Relaxed point defects in GaZnPS (Pmm2)

Each is one defect in a periodic cell, named by the atoms that it adds and removes. Nearby atoms may have rearranged, and its site needn't be the most stable one. Unless it was free, the lattice is the bulk crystal's, which may come from another functional.

Cu in place of one Zn atom (CuGa18P18S18Zn17, atomic moments summing to 0.7 μB), relaxed in r2SCAN:
72
Lattice="0 0 10.8426 11.5012 0 0 0 11.5171 0" pbc="T T T"
Zn 3.819 3.802 0.03
Zn 7.67 3.807 0.029
Zn 3.832 7.708 0.026
Zn 7.667 7.708 0.025
Zn 11.497 7.676 0.002
Cu 11.496 3.815 0.058
P 1.923 11.499 1.283
P 5.749 11.508 1.287
P 9.575 11.512 1.281
S 1.896 3.809 1.381
S 5.746 3.849 1.419
S 9.592 3.829 1.387
S 1.911 7.634 1.413
S 9.587 7.64 1.417
S 5.752 7.654 1.429
Ga 1.915 1.874 2.701
Ga 5.747 1.873 2.715
Ga 9.579 1.889 2.699
Ga 1.914 9.618 2.705
Ga 5.751 9.636 2.723
Ga 9.586 9.629 2.702
Zn 1.899 5.714 2.788
Zn 5.741 5.744 2.82
Zn 9.578 5.721 2.799
P 3.829 1.948 4.044
P 11.498 1.949 4.037
P 7.667 1.952 4.043
P 3.826 9.556 4.048
P 11.5 9.555 4.042
S 3.815 5.75 4.143
S 7.664 5.753 4.149
S 11.494 5.751 4.145
P 7.678 9.564 4.051
Ga 3.825 -0.001 5.339
Ga 7.671 0.008 5.342
Ga 11.499 0 5.331
Zn 3.827 3.803 5.441
Zn 7.661 3.803 5.442
Zn 11.498 3.801 5.439
Zn -0.001 7.705 5.44
Zn 3.826 7.703 5.442
Zn 7.671 7.707 5.442
P 1.907 0.005 6.716
P 9.597 0.015 6.722
P 5.75 11.506 6.701
S 1.913 3.859 6.834
S 5.746 3.853 6.835
S 9.581 3.869 6.834
S 1.914 7.648 6.838
S 5.75 7.639 6.833
S 9.586 7.659 6.838
Ga 5.748 1.872 8.124
Ga 1.915 9.628 8.128
Ga 5.75 9.622 8.124
Ga 9.585 9.638 8.133
Ga 1.915 1.898 8.152
Ga 9.582 1.915 8.153
Zn 5.742 5.747 8.246
Zn 1.893 5.751 8.252
Zn 9.601 5.763 8.25
P 3.843 1.947 9.469
P 0.005 2.002 9.501
P 7.656 1.953 9.468
P 0.001 9.563 9.469
P 3.835 9.551 9.457
P 7.665 9.554 9.46
S 11.497 5.708 9.577
S 3.826 5.756 9.578
S 7.665 5.759 9.573
Ga 11.499 0.018 10.768
Ga 3.835 11.504 10.751
Ga 7.66 11.508 10.752

Cu in place of one Zn atom (CuGa18P18S18Zn17, charge +1), loosely relaxed in r2SCAN:
72
Lattice="0 0 10.8426 11.5012 0 0 0 11.5171 0" pbc="T T T"
Zn 0.032 7.735 0.046
Zn 7.678 7.709 0.029
Zn 11.364 3.823 0.075
Zn 3.871 7.772 0.054
P 5.747 0.019 1.293
P 1.904 0.086 1.297
P 9.571 11.483 1.273
S 9.43 3.757 1.373
S 9.597 7.626 1.41
S 5.783 7.67 1.436
S 1.958 7.752 1.381
S 5.722 3.888 1.458
S 1.37 4.103 1.944
Ga 9.512 1.812 2.72
Ga 5.707 1.876 2.731
Zn 9.596 5.661 2.689
Ga 9.562 9.6 2.697
Ga 1.946 9.673 2.687
Ga 5.754 9.653 2.722
Ga 1.82 1.873 2.842
Cu 2.244 6.041 2.792
Zn 5.831 5.807 2.867
S 0.267 5.233 3.586
P 0.005 9.493 3.998
P 3.832 9.592 4.048
P 11.399 1.796 4.103
P 3.796 1.997 4.063
P 7.623 1.952 4.063
P 7.672 9.565 4.052
S 3.955 5.802 4.196
S 7.794 5.754 4.153
Ga 3.818 0.023 5.333
Ga 7.661 0 5.348
Zn 0.032 3.663 5.427
Zn 7.687 3.807 5.449
Zn 3.865 3.862 5.442
Zn 3.881 7.738 5.438
Zn 7.696 7.71 5.434
Ga 11.463 11.398 5.386
Zn 0.043 7.955 5.663
P 5.735 0.003 6.692
P 1.901 11.512 6.713
P 9.563 11.505 6.743
S 1.919 3.879 6.822
S 5.771 3.877 6.846
S 9.63 3.881 6.812
S 5.785 7.692 6.839
S 1.96 7.649 6.87
S 9.604 7.637 6.861
Ga 1.891 1.906 8.116
Ga 5.75 1.878 8.099
Ga 9.594 1.905 8.139
Ga 5.759 9.663 8.136
Zn 5.781 5.797 8.207
Ga 9.573 9.647 8.174
Ga 1.938 9.661 8.172
Zn 1.887 5.732 8.264
Zn 9.613 5.734 8.269
P 7.648 1.946 9.439
P 3.818 1.96 9.444
P 0.007 1.988 9.496
P 0.005 9.575 9.476
P 3.854 9.599 9.479
P 7.659 9.558 9.479
S 0.006 5.76 9.623
S 3.842 5.831 9.554
S 7.673 5.763 9.568
Zn 4.169 3.869 10.631
Ga 3.832 0.032 10.784
Ga 7.657 0.001 10.753
Ga 11.498 0.015 10.766
Zn 7.574 3.793 10.818

Cu in place of one Zn atom (CuGa36P36S36Zn35, charge -1), relaxed in r2SCAN:
144
Lattice="-11.5012 0 -10.8426 -11.5012 0 10.8426 0 11.5171 -10.8426" pbc="T T T"
P -11.501 9.562 -17.643
Zn -11.501 7.713 -16.237
P -13.418 11.512 -14.979
P -9.585 11.513 -14.979
S -13.418 7.65 -14.843
S -9.584 7.651 -14.843
Ga -17.253 9.632 -13.551
Ga -13.418 9.628 -13.552
Ga -9.585 9.629 -13.552
Ga -5.749 9.632 -13.55
Zn -13.38 5.749 -13.409
Zn -9.622 5.75 -13.409
P -11.502 2.031 -12.172
P -19.168 9.562 -12.218
P -15.337 9.561 -12.216
P -11.501 9.557 -12.219
P -7.665 9.561 -12.216
P -3.834 9.562 -12.217
S -11.501 5.727 -12.081
S -15.33 5.753 -12.101
S -7.672 5.752 -12.101
Ga -11.501 11.511 -10.93
Zn -15.292 3.799 -10.793
Cu -11.499 3.795 -10.798
Zn -7.711 3.799 -10.793
Zn -19.168 7.71 -10.819
Zn -15.324 7.703 -10.817
Zn -11.503 7.672 -10.847
Zn -7.678 7.703 -10.817
Zn -3.833 7.71 -10.82
P -17.254 11.515 -9.561
P -13.415 11.514 -9.554
P -9.588 11.514 -9.553
P -5.748 11.515 -9.561
S -13.392 3.857 -9.436
S -9.612 3.857 -9.435
S -13.414 7.644 -9.42
S -9.588 7.644 -9.421
S -17.251 7.652 -9.424
S -5.75 7.652 -9.425
Ga -9.586 1.917 -8.15
Ga -13.418 1.917 -8.15
Ga -17.253 9.634 -8.132
Ga -13.416 9.618 -8.137
Ga -9.586 9.618 -8.137
Ga -5.75 9.634 -8.133
Ga -21.088 9.652 -8.139
Ga -1.915 9.652 -8.139
Zn -13.419 5.713 -8.038
Zn -9.583 5.714 -8.039
Zn -17.247 5.753 -8.015
Zn -5.754 5.753 -8.015
P -15.335 1.951 -6.798
P -11.502 1.954 -6.803
P -7.668 1.951 -6.798
P -19.171 9.562 -6.8
P -15.334 9.562 -6.801
P -11.501 9.56 -6.8
P -7.668 9.562 -6.8
P -3.832 9.562 -6.801
S -19.166 5.758 -6.682
S -15.337 5.758 -6.679
S -11.501 5.755 -6.687
S -7.665 5.758 -6.68
S -3.835 5.758 -6.682
Ga -15.337 0.001 -5.506
Ga -11.501 0.006 -5.512
Ga -7.666 0.002 -5.506
Ga -15.331 11.514 -5.5
Ga -11.501 11.514 -5.505
Ga -7.672 11.514 -5.5
Zn -19.183 3.804 -5.39
Zn -15.34 3.803 -5.4
Zn -11.501 3.803 -5.405
Zn -7.662 3.803 -5.4
Zn -3.82 3.804 -5.39
Zn -19.174 7.713 -5.395
Zn -15.335 7.709 -5.399
Zn -11.5 7.703 -5.404
Zn -7.666 7.709 -5.4
Zn -3.828 7.713 -5.395
P -17.252 0 -4.133
P -5.751 0 -4.133
S -21.088 3.862 -3.998
S -17.256 3.862 -4.002
S -13.42 3.864 -4
S -9.583 3.864 -4
S -5.747 3.862 -4.002
S -1.915 3.862 -3.998
S -17.251 7.649 -4.001
S -5.75 7.648 -4.001
S -13.417 7.653 -4.002
S -9.584 7.653 -4.002
Ga -21.131 1.877 -2.682
Ga -17.268 1.882 -2.701
Ga -13.421 1.879 -2.712
Ga -9.583 1.879 -2.712
Ga -5.735 1.882 -2.701
Ga -1.873 1.878 -2.682
Ga -13.415 9.638 -2.709
Ga -9.587 9.638 -2.71
Zn -17.266 5.753 -2.589
Zn -13.42 5.759 -2.595
Zn -9.582 5.759 -2.595
Zn -5.736 5.752 -2.589
P -19.181 1.956 -1.376
P -15.338 1.953 -1.379
P -11.502 1.953 -1.378
P -7.665 1.953 -1.379
P -3.822 1.957 -1.375
P -11.501 9.564 -1.378
S -15.337 5.755 -1.264
S -11.501 5.757 -1.262
S -7.665 5.755 -1.263
Ga -19.181 0.005 -0.082
Ga -15.334 0 -0.081
Ga -7.669 0 -0.081
Ga -3.822 0.005 -0.082
Zn -15.344 3.802 0.026
Zn -11.501 3.804 0.023
Zn -7.659 3.802 0.026
Zn -11.501 7.717 0.02
P -21.099 0.011 1.281
P -1.904 0.012 1.282
S -17.254 3.861 1.422
S -13.419 3.864 1.419
S -9.583 3.864 1.419
S -5.749 3.86 1.422
S -13.416 7.654 1.421
S -9.585 7.654 1.422
Ga -17.254 1.881 2.714
Ga -13.42 1.879 2.716
Ga -9.584 1.879 2.716
Ga -5.749 1.881 2.714
Zn -13.419 5.76 2.829
Zn -9.582 5.76 2.83
P -15.337 1.952 4.048
P -11.502 1.957 4.045
P -7.667 1.953 4.048
S -11.501 5.758 4.156
Zn -11.501 3.807 5.456
P -13.416 0 6.707
P -9.587 0 6.707
Ga -11.502 0.044 10.719
